Relaxed structures: amorphous Al0.8Ho0.2O1.5 on GaN

The learned potential PET-MAD made the insulator by melting and quenching. DFT then relaxed each cell, the stacks only partly.

A periodic stack with two interfaces, and hydrogen caps where the channel is cut (Al40Ga120H18Ho10N120O84), relaxed in r2SCAN:
392
Lattice="9.5674 5.5237 0 -9.5674 5.5237 0 0 0 46.1694" pbc="T T T"
Ga 4.786 2.795 0.022
Ga -1.583 2.86 0.049
Ga 6.388 5.532 0.028
Ga 1.611 2.799 0.11
Ga -0.013 5.585 0.083
Ga -0.006 11.034 0.218
N -7.941 4.603 0.528
N -3.164 1.881 0.593
N -0.005 1.851 0.636
N -4.793 4.612 0.585
N 1.607 4.643 0.637
N -3.162 7.408 0.578
N 3.231 7.372 0.588
N 3.195 1.856 0.675
N 4.811 4.614 0.691
N 7.975 4.626 0.675
N -1.599 4.651 0.719
N 0.017 7.402 0.723
Ga 3.199 7.365 2.545
Ga -3.195 1.85 2.566
Ga -0.006 1.851 2.624
Ga -4.783 4.598 2.55
Ga -1.598 4.616 2.624
Ga 1.6 4.622 2.592
Ga 4.782 4.604 2.605
Ga -6.369 7.363 2.607
Ga -3.18 7.371 2.552
Ga 0.001 7.374 2.612
Ga -1.608 10.118 2.619
Ga 1.615 10.114 2.573
N 0 0 3.237
N -4.784 2.762 3.237
N -1.595 2.762 3.237
N 1.595 2.762 3.237
N 4.784 2.762 3.237
N -6.378 5.524 3.237
N -3.189 5.524 3.237
N 0 5.524 3.237
N 3.189 5.524 3.237
N 6.378 5.524 3.237
N -1.595 8.286 3.237
N 1.595 8.286 3.237
Ga 0 0 5.194
Ga -4.784 2.762 5.194
Ga -1.595 2.762 5.194
Ga 1.595 2.762 5.194
Ga 4.784 2.762 5.194
Ga -6.378 5.524 5.194
Ga -3.189 5.524 5.194
Ga 0 5.524 5.194
Ga 3.189 5.524 5.194
Ga 6.378 5.524 5.194
Ga -1.595 8.286 5.194
Ga 1.595 8.286 5.194
N -3.189 1.841 5.835
N 0 1.841 5.835
N 3.189 1.841 5.835
N -7.973 4.603 5.835
N -4.784 4.603 5.835
N -1.595 4.603 5.835
N 1.595 4.603 5.835
N 4.784 4.603 5.835
N 7.973 4.603 5.835
N -3.189 7.365 5.835
N 0 7.365 5.835
N 3.189 7.365 5.835
Ga -3.189 1.841 7.792
Ga 0 1.841 7.792
Ga 3.189 1.841 7.792
Ga -7.973 4.603 7.792
Ga -4.784 4.603 7.792
Ga -1.595 4.603 7.792
Ga 1.595 4.603 7.792
Ga 4.784 4.603 7.792
Ga 7.973 4.603 7.792
Ga -3.189 7.365 7.792
Ga 0 7.365 7.792
Ga 3.189 7.365 7.792
N 0 0 8.432
N -4.784 2.762 8.432
N -1.595 2.762 8.432
N 1.595 2.762 8.432
N 4.784 2.762 8.432
N -6.378 5.524 8.432
N -3.189 5.524 8.432
N 0 5.524 8.432
N 3.189 5.524 8.432
N 6.378 5.524 8.432
N -1.595 8.286 8.432
N 1.595 8.286 8.432
Ga 0 0 10.389
Ga -4.784 2.762 10.389
Ga -1.595 2.762 10.389
Ga 1.595 2.762 10.389
Ga 4.784 2.762 10.389
Ga -6.378 5.524 10.389
Ga -3.189 5.524 10.389
Ga 0 5.524 10.389
Ga 3.189 5.524 10.389
Ga 6.378 5.524 10.389
Ga -1.595 8.286 10.389
Ga 1.595 8.286 10.389
N -3.189 1.841 11.029
N 0 1.841 11.029
N 3.189 1.841 11.029
N -7.973 4.603 11.029
N -4.784 4.603 11.029
N -1.595 4.603 11.029
N 1.595 4.603 11.029
N 4.784 4.603 11.029
N 7.973 4.603 11.029
N -3.189 7.365 11.029
N 0 7.365 11.029
N 3.189 7.365 11.029
H -3.189 1.841 12.049
H 0 1.841 12.049
H 3.189 1.841 12.049
H -7.973 4.603 12.049
H -1.595 4.603 12.049
H 4.784 4.603 12.049
H -3.189 7.365 12.049
H 0 7.365 12.049
H 3.189 7.365 12.049
H -3.189 1.841 16.009
H 0 1.841 16.009
H 3.189 1.841 16.009
H -7.973 4.603 16.009
H -1.595 4.603 16.009
H 4.784 4.603 16.009
H -3.189 7.365 16.009
H 0 7.365 16.009
H 3.189 7.365 16.009
N -3.189 1.841 17.029
N 0 1.841 17.029
N 3.189 1.841 17.029
N -7.973 4.603 17.029
N -4.784 4.603 17.029
N -1.595 4.603 17.029
N 1.595 4.603 17.029
N 4.784 4.603 17.029
N 7.973 4.603 17.029
N -3.189 7.365 17.029
N 0 7.365 17.029
N 3.189 7.365 17.029
Ga 0 0 17.669
Ga -4.784 2.762 17.669
Ga -1.595 2.762 17.669
Ga 1.595 2.762 17.669
Ga 4.784 2.762 17.669
Ga -6.378 5.524 17.669
Ga -3.189 5.524 17.669
Ga 0 5.524 17.669
Ga 3.189 5.524 17.669
Ga 6.378 5.524 17.669
Ga -1.595 8.286 17.669
Ga 1.595 8.286 17.669
N 0 0 19.626
N -4.784 2.762 19.626
N -1.595 2.762 19.626
N 1.595 2.762 19.626
N 4.784 2.762 19.626
N -6.378 5.524 19.626
N -3.189 5.524 19.626
N 0 5.524 19.626
N 3.189 5.524 19.626
N 6.378 5.524 19.626
N -1.595 8.286 19.626
N 1.595 8.286 19.626
Ga -3.189 1.841 20.266
Ga 0 1.841 20.266
Ga 3.189 1.841 20.266
Ga -7.973 4.603 20.266
Ga -4.784 4.603 20.266
Ga -1.595 4.603 20.266
Ga 1.595 4.603 20.266
Ga 4.784 4.603 20.266
Ga 7.973 4.603 20.266
Ga -3.189 7.365 20.266
Ga 0 7.365 20.266
Ga 3.189 7.365 20.266
N -3.189 1.841 22.223
N 0 1.841 22.223
N 3.189 1.841 22.223
N -7.973 4.603 22.223
N -4.784 4.603 22.223
N -1.595 4.603 22.223
N 1.595 4.603 22.223
N 4.784 4.603 22.223
N 7.973 4.603 22.223
N -3.189 7.365 22.223
N 0 7.365 22.223
N 3.189 7.365 22.223
Ga 0 0 22.863
Ga -4.784 2.762 22.863
Ga -1.595 2.762 22.863
Ga 1.595 2.762 22.863
Ga 4.784 2.762 22.863
Ga -6.378 5.524 22.863
Ga -3.189 5.524 22.863
Ga 0 5.524 22.863
Ga 3.189 5.524 22.863
Ga 6.378 5.524 22.863
Ga -1.595 8.286 22.863
Ga 1.595 8.286 22.863
N 0 0 24.82
N -4.784 2.762 24.82
N -1.595 2.762 24.82
N 1.595 2.762 24.82
N 4.784 2.762 24.82
N -6.378 5.524 24.82
N -3.189 5.524 24.82
N 0 5.524 24.82
N 3.189 5.524 24.82
N 6.378 5.524 24.82
N -1.595 8.286 24.82
N 1.595 8.286 24.82
Ga -0.002 1.837 25.447
Ga -1.597 4.609 25.416
Ga 1.596 4.6 25.423
Ga -0.002 7.373 25.449
Ga -4.782 4.602 25.465
Ga 4.793 4.594 25.491
Ga -6.382 7.358 25.469
Ga -3.187 7.375 25.501
Ga 3.181 7.364 25.456
Ga 6.372 7.354 25.489
Ga -1.592 10.119 25.514
Ga 1.582 10.122 25.493
N -1.603 4.623 27.33
N 1.593 4.574 27.346
N -0.033 1.838 27.38
N -4.779 4.585 27.415
N -6.43 7.307 27.419
N 3.164 7.334 27.385
N -0.003 7.355 27.363
N 4.795 4.552 27.47
N 6.36 7.324 27.477
N -3.204 7.381 27.474
N -1.587 10.097 27.494
N 1.537 10.098 27.478
Ga 0.012 5.521 27.912
Ga -1.619 2.8 27.964
Ga 1.557 2.754 28
Ga -3.179 5.522 28.015
Ga 3.175 5.484 27.98
Ga -0.032 0.039 28.107
Ga -6.403 5.448 28.058
Ga -4.851 8.213 28.111
Ga 1.567 8.233 28.087
Ga 4.743 8.258 28.05
Ga 6.384 5.469 28.16
Ga -1.556 8.235 28.183
O 1.342 2.911 29.839
O -1.433 3.152 29.767
O 3.082 5.388 29.827
O -2.907 5.458 29.849
O 0.087 5.497 29.785
O 4.37 8.259 29.837
O -6.406 5.28 29.898
O 1.547 7.915 29.918
O -5.178 8.003 29.945
O -0.236 0.523 29.975
O 6.481 5.254 30.033
O -1.26 7.987 29.957
Al -1.361 4.758 30.582
Al -0.171 2.26 30.695
Al 3.081 7.131 30.724
Al 1.681 4.488 30.808
Al 0.076 7.148 30.817
Al -6.096 6.738 30.866
Al 7.912 5.589 31.005
Al -5.115 4.116 31.057
Ho 4.816 4.312 31.345
Al -3.166 6.634 31.283
O -4.743 5.828 31.644
O 1.59 6.113 31.645
O 0.011 3.809 31.749
O -1.561 1.642 31.876
O -1.556 6.015 31.86
O 4.271 6.388 31.928
O 3.104 8.771 31.946
O 2.82 3.682 31.988
O -7.499 6.681 32.016
O -3.361 8.213 32.031
Ho 1.213 10.051 32.176
O -3.98 3.294 32.251
O -1.046 10.123 32.259
O 0.262 7.929 32.56
Al -2.648 2.464 32.994
Al 4.251 7.742 33.062
Al 2.437 2.45 33.208
Al 1.341 6.698 33.268
Al -0.113 4.023 33.501
Ho -1.764 8.528 33.465
O -1.731 3.584 34.003
O 2.735 7.356 34.079
O -5.697 7.571 34.105
O 0.67 5.431 34.247
O 5.763 7.189 34.18
O 1.562 10.065 34.201
O 1.109 2.993 34.27
O 6.074 4.132 34.491
O 3.308 4.605 34.984
Al 2.407 8.829 35.015
Al 4.531 3.41 35.087
O -5.435 3.656 35.127
Al 6.502 5.72 35.115
O 8.165 6.133 35.138
O -3.23 5.815 35.317
Al 1.678 4.38 35.407
Al -2.287 4.295 35.547
O -1.059 7.903 35.576
Ho -5.53 5.967 35.661
Al 5.031 7.851 35.952
Al -0.106 0.515 36.328
O -0.972 5.06 36.337
O -7.809 6.411 36.34
Al -1.908 6.545 36.307
O 5.33 6.117 36.383
O 1.701 8.371 36.53
O -3.203 3.28 36.639
O -4.933 7.952 36.552
Al -0.044 8.596 36.879
O 1.723 3.857 37.105
O -0.476 10.175 37.266
Al 1.478 2.143 37.518
O -0.267 1.865 37.564
O 4.216 8.029 37.648
O -4.978 5.434 37.801
O -2.502 6.973 37.904
Al 4.658 6.098 38.041
Al -4.245 3.88 38.061
Al 2.247 7.752 38.135
O 2.837 6.077 38.195
O 0.155 7.554 38.317
Ho -4.558 7.456 38.541
Al 2.619 4.371 38.63
O 4.455 4.309 38.865
O 2.575 2.373 38.954
O 6.087 6.401 38.991
Ho -1.678 1.961 39.19
Al -1.314 7.193 39.173
O -3.063 3.777 39.372
O 2.337 8.656 39.552
O -1.071 5.661 40.137
O 1.618 4.411 40.191
O -2.393 8.251 40.162
O 0.28 1.756 40.45
Ho 6.027 4.795 40.515
Al 1.792 2.614 40.566
Al -2.643 4.878 40.665
Al 0.443 5.424 41.135
O 7.611 6.164 41.106
Al 1.716 8.856 41.105
O -3.839 6.121 41.152
Al -0.231 0.434 41.548
O 0.437 9.925 41.473
O 1.094 6.998 41.837
Al -2.86 7.545 41.76
O 2.696 2.25 41.982
O 3.182 9.044 42.086
O -2.695 3.919 42.162
O 4.996 5.915 42.175
O 5.822 3.429 42.286
O -0.04 4.249 42.384
O -1.54 6.66 42.547
Ho -4.823 4.712 42.943
Ho -2.748 1.633 43.015
Ho 3.211 7.086 43.026
O -0.432 1.249 43.094
Al 0.129 2.852 43.457
Al 5.053 4.543 43.514
Al -1.633 4.966 43.454
Al 3.084 2.075 43.65
Al -0.083 7.347 43.562
O -4.672 2.732 44.15
O -6.191 5.932 44.245
O -3.175 5.366 44.337
O 3.563 5.371 44.323
O 1.561 7.753 44.334
O 1.594 2.712 44.424
O 4.458 2.96 44.369
O -1.388 3.217 44.386
O 6.374 5.452 44.375
O -1.015 8.597 44.39
O -0.316 5.763 44.471
Ga -4.759 2.773 46.038
Ga 3.238 5.508 46.119
Ga -6.343 5.582 46.088
Ga -3.174 5.551 46.143
Ga 1.583 8.223 46.097
Ga -1.526 8.322 46.08

A periodic stack with two interfaces, and hydrogen caps where the channel is cut (Al40Ga120H18Ho10N120O84), relaxed in r2SCAN:
392
Lattice="9.5674 5.5237 0 -9.5674 5.5237 0 0 0 45.8601" pbc="T T T"
Ga 1.556 2.737 -0.001
Ga -6.394 5.546 0.026
Ga 6.32 5.543 0.001
Ga 3.196 5.589 0.025
Ga -3.185 5.572 0.124
Ga -1.622 8.253 0.065
Ga -4.801 2.799 0.16
N -0.035 1.838 0.642
N 3.166 1.866 0.639
N -1.58 4.618 0.617
N 1.638 4.585 0.645
N 7.932 4.602 0.607
N 0.008 7.322 0.563
N 3.127 7.433 0.642
N 1.558 10.145 0.594
N -4.777 4.642 0.716
N 4.756 4.628 0.65
N -3.253 7.42 0.654
N 6.367 7.368 0.669
Ga 0.014 7.355 2.549
Ga -3.183 1.839 2.61
Ga -0.002 1.836 2.585
Ga 3.188 1.849 2.585
Ga -4.787 4.612 2.636
Ga -1.583 4.603 2.586
Ga 1.602 4.598 2.587
Ga 4.78 4.604 2.594
Ga 7.968 4.609 2.575
Ga -3.204 7.38 2.607
Ga 3.167 7.377 2.59
Ga 1.587 10.123 2.556
N 0 0 3.237
N -4.784 2.762 3.237
N -1.595 2.762 3.237
N 1.595 2.762 3.237
N 4.784 2.762 3.237
N -6.378 5.524 3.237
N -3.189 5.524 3.237
N 0 5.524 3.237
N 3.189 5.524 3.237
N 6.378 5.524 3.237
N -1.595 8.286 3.237
N 1.595 8.286 3.237
Ga 0 0 5.194
Ga -4.784 2.762 5.194
Ga -1.595 2.762 5.194
Ga 1.595 2.762 5.194
Ga 4.784 2.762 5.194
Ga -6.378 5.524 5.194
Ga -3.189 5.524 5.194
Ga 0 5.524 5.194
Ga 3.189 5.524 5.194
Ga 6.378 5.524 5.194
Ga -1.595 8.286 5.194
Ga 1.595 8.286 5.194
N -3.189 1.841 5.835
N 0 1.841 5.835
N 3.189 1.841 5.835
N -7.973 4.603 5.835
N -4.784 4.603 5.835
N -1.595 4.603 5.835
N 1.595 4.603 5.835
N 4.784 4.603 5.835
N 7.973 4.603 5.835
N -3.189 7.365 5.835
N 0 7.365 5.835
N 3.189 7.365 5.835
Ga -3.189 1.841 7.791
Ga 0 1.841 7.791
Ga 3.189 1.841 7.791
Ga -7.973 4.603 7.791
Ga -4.784 4.603 7.791
Ga -1.595 4.603 7.791
Ga 1.595 4.603 7.791
Ga 4.784 4.603 7.791
Ga 7.973 4.603 7.791
Ga -3.189 7.365 7.791
Ga 0 7.365 7.791
Ga 3.189 7.365 7.791
N 0 0 8.432
N -4.784 2.762 8.432
N -1.595 2.762 8.432
N 1.595 2.762 8.432
N 4.784 2.762 8.432
N -6.378 5.524 8.432
N -3.189 5.524 8.432
N 0 5.524 8.432
N 3.189 5.524 8.432
N 6.378 5.524 8.432
N -1.595 8.286 8.432
N 1.595 8.286 8.432
Ga 0 0 10.389
Ga -4.784 2.762 10.389
Ga -1.595 2.762 10.389
Ga 1.595 2.762 10.389
Ga 4.784 2.762 10.389
Ga -6.378 5.524 10.389
Ga -3.189 5.524 10.389
Ga 0 5.524 10.389
Ga 3.189 5.524 10.389
Ga 6.378 5.524 10.389
Ga -1.595 8.286 10.389
Ga 1.595 8.286 10.389
N -3.189 1.841 11.029
N 0 1.841 11.029
N 3.189 1.841 11.029
N -7.973 4.603 11.029
N -4.784 4.603 11.029
N -1.595 4.603 11.029
N 1.595 4.603 11.029
N 4.784 4.603 11.029
N 7.973 4.603 11.029
N -3.189 7.365 11.029
N 0 7.365 11.029
N 3.189 7.365 11.029
H -3.189 1.841 12.049
H 0 1.841 12.049
H 3.189 1.841 12.049
H -7.973 4.603 12.049
H -1.595 4.603 12.049
H 4.784 4.603 12.049
H -3.189 7.365 12.049
H 0 7.365 12.049
H 3.189 7.365 12.049
H -3.189 1.841 16.009
H 0 1.841 16.009
H 3.189 1.841 16.009
H -7.973 4.603 16.009
H -1.595 4.603 16.009
H 4.784 4.603 16.009
H -3.189 7.365 16.009
H 0 7.365 16.009
H 3.189 7.365 16.009
N -3.189 1.841 17.029
N 0 1.841 17.029
N 3.189 1.841 17.029
N -7.973 4.603 17.029
N -4.784 4.603 17.029
N -1.595 4.603 17.029
N 1.595 4.603 17.029
N 4.784 4.603 17.029
N 7.973 4.603 17.029
N -3.189 7.365 17.029
N 0 7.365 17.029
N 3.189 7.365 17.029
Ga 0 0 17.669
Ga -4.784 2.762 17.669
Ga -1.595 2.762 17.669
Ga 1.595 2.762 17.669
Ga 4.784 2.762 17.669
Ga -6.378 5.524 17.669
Ga -3.189 5.524 17.669
Ga 0 5.524 17.669
Ga 3.189 5.524 17.669
Ga 6.378 5.524 17.669
Ga -1.595 8.286 17.669
Ga 1.595 8.286 17.669
N 0 0 19.626
N -4.784 2.762 19.626
N -1.595 2.762 19.626
N 1.595 2.762 19.626
N 4.784 2.762 19.626
N -6.378 5.524 19.626
N -3.189 5.524 19.626
N 0 5.524 19.626
N 3.189 5.524 19.626
N 6.378 5.524 19.626
N -1.595 8.286 19.626
N 1.595 8.286 19.626
Ga -3.189 1.841 20.266
Ga 0 1.841 20.266
Ga 3.189 1.841 20.266
Ga -7.973 4.603 20.266
Ga -4.784 4.603 20.266
Ga -1.595 4.603 20.266
Ga 1.595 4.603 20.266
Ga 4.784 4.603 20.266
Ga 7.973 4.603 20.266
Ga -3.189 7.365 20.266
Ga 0 7.365 20.266
Ga 3.189 7.365 20.266
N -3.189 1.841 22.223
N 0 1.841 22.223
N 3.189 1.841 22.223
N -7.973 4.603 22.223
N -4.784 4.603 22.223
N -1.595 4.603 22.223
N 1.595 4.603 22.223
N 4.784 4.603 22.223
N 7.973 4.603 22.223
N -3.189 7.365 22.223
N 0 7.365 22.223
N 3.189 7.365 22.223
Ga 0 0 22.863
Ga -4.784 2.762 22.863
Ga -1.595 2.762 22.863
Ga 1.595 2.762 22.863
Ga 4.784 2.762 22.863
Ga -6.378 5.524 22.863
Ga -3.189 5.524 22.863
Ga 0 5.524 22.863
Ga 3.189 5.524 22.863
Ga 6.378 5.524 22.863
Ga -1.595 8.286 22.863
Ga 1.595 8.286 22.863
N 0 0 24.82
N -4.784 2.762 24.82
N -1.595 2.762 24.82
N 1.595 2.762 24.82
N 4.784 2.762 24.82
N -6.378 5.524 24.82
N -3.189 5.524 24.82
N 0 5.524 24.82
N 3.189 5.524 24.82
N 6.378 5.524 24.82
N -1.595 8.286 24.82
N 1.595 8.286 24.82
Ga -3.18 7.364 25.438
Ga -0.005 7.357 25.441
Ga 3.197 7.358 25.434
Ga 0.002 1.851 25.503
Ga 3.188 1.852 25.471
Ga -7.966 4.619 25.453
Ga -4.79 4.601 25.464
Ga -1.583 4.584 25.503
Ga 1.586 4.598 25.489
Ga 4.785 4.604 25.494
Ga 7.971 4.605 25.451
Ga 6.38 7.358 25.49
N 3.211 1.878 27.406
N -7.936 4.642 27.412
N -4.786 4.592 27.415
N 1.558 4.585 27.439
N -3.122 7.338 27.365
N 3.197 7.342 27.355
N 6.364 7.316 27.444
N 0.017 7.356 27.381
N -1.579 10.122 27.38
N 0.022 1.84 27.485
N -1.562 4.524 27.482
N 4.782 4.585 27.476
Ga 1.622 8.291 27.88
Ga -9.555 5.517 28.02
Ga -3.163 5.487 27.972
Ga -4.728 8.244 28.042
Ga -1.552 8.284 28
Ga 4.773 8.263 28.041
Ga 1.628 2.771 28.146
Ga 0.004 5.542 28.133
Ga 3.153 5.498 28.06
Ga 6.389 5.475 28.123
Ga -6.338 5.568 28.084
Ga -1.613 2.664 28.196
O -3.161 5.446 29.817
O 2.791 5.751 29.827
O -4.22 8.015 29.804
O 1.644 8.401 29.759
O 6.683 5.062 29.943
O -6.149 6.024 29.86
O 4.5 8.158 29.861
O -1.323 8.418 29.918
O -0.069 10.85 29.91
O -1.886 2.12 29.966
O 1.724 2.828 30.016
O -0.157 5.797 29.965
Al 3.008 7.392 30.363
Al 0.23 9.168 30.472
Al 7.988 6.074 30.707
Al -2.949 8.882 30.68
Al -4.455 6.399 30.797
Al -1.708 5.818 30.856
Al 2.44 1.525 30.973
Ho -3.459 3.285 31.435
Ho 1.204 4.608 31.466
O -1.465 4.304 31.62
O -2.702 6.998 31.78
O -4.746 4.976 31.875
O -5.585 7.379 31.932
O 2.728 7.142 32.097
O 0.547 9.062 32.163
O 6.09 3.724 32.294
O 3.282 4.534 32.385
O 8.201 5.705 32.405
O -7.676 6.165 32.376
O 5.466 6.97 32.4
O 0.479 2.884 32.546
Al 4.435 3.304 32.801
Al 4.029 6.079 32.834
Al -6.034 5.478 32.97
Al 1.874 8.321 33.1
Al -0.936 3.788 33.311
Al -0.484 10.017 33.346
O -0.07 5.357 33.537
Al -2.799 7.831 33.543
O -2.72 3.453 33.601
Al 0.803 1.587 33.721
O -6.688 4.005 33.682
O -1.207 8.517 33.938
O 4.563 5.673 34.441
Ho 6.507 6.922 34.387
O 1.286 7.433 34.446
O -4.37 8.433 34.373
O -9.131 5.452 34.475
Al -0.486 6.797 34.549
O -5.35 5.843 34.563
O -0.729 2.426 34.704
O -2.294 6.448 34.653
O 2.104 2.053 34.804
Ho -3.623 4.79 35.158
Al 5.034 4.304 35.443
Ho -7.185 5.343 35.616
O -4.195 2.63 35.85
O 6.614 4.943 35.92
Al 1.632 7.384 36.181
Al 2.336 2.78 36.361
O -0.045 6.861 36.379
Al -0.648 2.751 36.454
O 3.725 3.917 36.611
O 2.496 8.897 36.605
O 3.006 6.511 36.922
O 0.852 3.389 37.008
O -1.836 3.948 36.998
Al 4.027 8.022 36.974
O -1.286 1.244 37.276
O -3.997 5.206 37.266
O -6.966 6.799 37.284
Al 6.988 5.43 37.55
Ho -1.418 6.076 37.815
Al 3.643 5.16 37.928
Al -3.168 3.603 38.176
O 5.365 5.585 38.23
O -4.755 2.826 38.515
O -2.979 7.463 38.681
Al -4.102 6.108 38.751
Al -0.924 1.154 39.046
Al 2.48 1.569 38.995
O 7.92 4.988 39.072
O 3.092 3.134 39.402
O -2.249 2.348 39.462
O -2.917 4.876 39.45
O 3.124 5.7 39.546
O -5.67 6.023 39.526
O 0.801 1.069 39.56
O -0.441 6.741 39.585
Ho 4.967 6.832 40.144
Ho -1.859 8.486 40.286
Al 3.318 4.321 40.622
Al -5.838 5.378 41.139
Al -0.186 5.907 41.105
Ho -2.382 3.749 41.231
O -7.122 4.24 41.299
O 4.817 4.905 41.435
O -0.238 4.175 41.544
Ho -8.723 5.721 41.599
O 0.087 8.989 41.615
O -1.729 6.207 41.821
O -6.741 6.778 41.809
O -4.391 4.761 41.886
O 1.218 6.533 41.932
O 3.564 7.517 41.903
O -3.456 8.084 41.941
O -0.634 1.728 41.992
Al 1.872 8.236 42.047
O 6.191 7.332 42.068
O 2.482 3.976 42.179
O 7.517 4.708 42.287
Al 5.798 4.153 42.679
Al 7.594 6.479 42.946
Al -2.679 6.939 43.012
Al 3.015 2.458 43.059
Al -0.023 3.168 43.06
Al 1.885 5.4 43.076
Al 4.688 7.009 43.151
Al -0.598 9.26 43.232
Al -4.715 4.671 43.589
O 1.172 8.55 43.849
O 4.498 3.077 43.936
O 1.468 2.428 43.991
O -1.522 2.635 44.021
O 0.445 4.86 44.029
O 9.195 5.382 43.969
O 6.002 5.733 43.993
O -6.089 5.595 44.105
O -3.304 5.672 44.122
O 3.245 5.987 44.057
O -1.719 8.105 44.053
O -4.734 2.99 44.179
Ga 1.552 8.335 45.669
Ga -0.033 0.019 45.793
Ga 4.714 2.812 45.802
Ga 0.049 5.448 45.78
Ga -1.628 2.768 45.85
